MgAg2ZrSe4 (I-42m)

This crystal was modelled from MgAg2SnSe4 (I-42m; itself a constructed crystal) by replacing Sn by Zr.

The geometry is from r2SCAN (our DFT code, 500 eV cutoff) under symmetry constraints. Values from the hybrid HSE06 (our DFT code) and PBEsol (our DFT code) follow a separate relaxation.

Computing times, on virtual CPUs of a shared AMD EPYC server
Method | k-points | One run
r2SCAN (our DFT code) | 8×8×8 | 2.6 min on 1 CPU
PBEsol (our DFT code) | 8×8×8 | 1.7 min on 1 CPU
LAK (VASP) | 8×8×8 | not given
TASK (VASP) | 8×8×8 | not given
HSE06 (our DFT code) | 8×8×8 | 71 s on 16 CPUs
CAM-B3LYP (our DFT code) | 3×3×3 | 1.8 min on 1 CPU
One run is the wall time to compute the 8-atom cell from scratch, at fixed geometry with those k-points, plus any analysis of its bands, orbitals and charges, which differs between methods. Semilocal runs correct the energies, forces and stresses of CAM-B3LYP (our DFT code) for a coarse k-mesh, and a single run's time leaves them out.

data_MgAg2ZrSe4
_symmetry_space_group_name_H-M 'I-42m'
_symmetry_Int_Tables_number 121
_cell_length_a 6.031
_cell_length_b 6.031
_cell_length_c 12.061
_cell_angle_alpha 90
_cell_angle_beta 90
_cell_angle_gamma 90
loop_
_atom_site_label
_atom_site_fract_x
_atom_site_fract_y
_atom_site_fract_z
Mg1 0 0 0
Se1 0.253 0.253 0.1189
Ag1 0 0.5 0.25
Zr1 0 0 0.5

At 0 K, r2SCAN finds no imaginary vibration at the zone centre, though the machine-learned potential MACE-MPA-0 finds a vibration that is very soft or unstable.

Property | Method and value
Band gap (eV) | r2SCAN gives 1.81, HSE06 gives 2.39, PBEsol gives 1.44
Formation energy (eV/atom) | r2SCAN gives −0.912, HSE06 gives −0.916, PBEsol gives −0.704
Volume per atom (Å³) | r2SCAN gives 27.42, HSE06 gives 27.68, PBEsol gives 26.53
Bulk modulus (GPa) | PBEsol gives 53
Harmonic-mean electron mass (m_e) | r2SCAN gives 1.010, PBEsol gives 0.969

In r2SCAN the gap is indirect; the valence edge is mainly Se p and Ag d; the conduction edge is mainly Zr d. CAM-B3LYP typically makes a semiconductor's gap 2.5 eV too wide. The hybrid CAM-B3LYP in our DFT code disagrees on the band gap, giving 5.15 eV. TASK in the program VASP disagrees on the harmonic-mean electron mass, giving 0.691 m_e.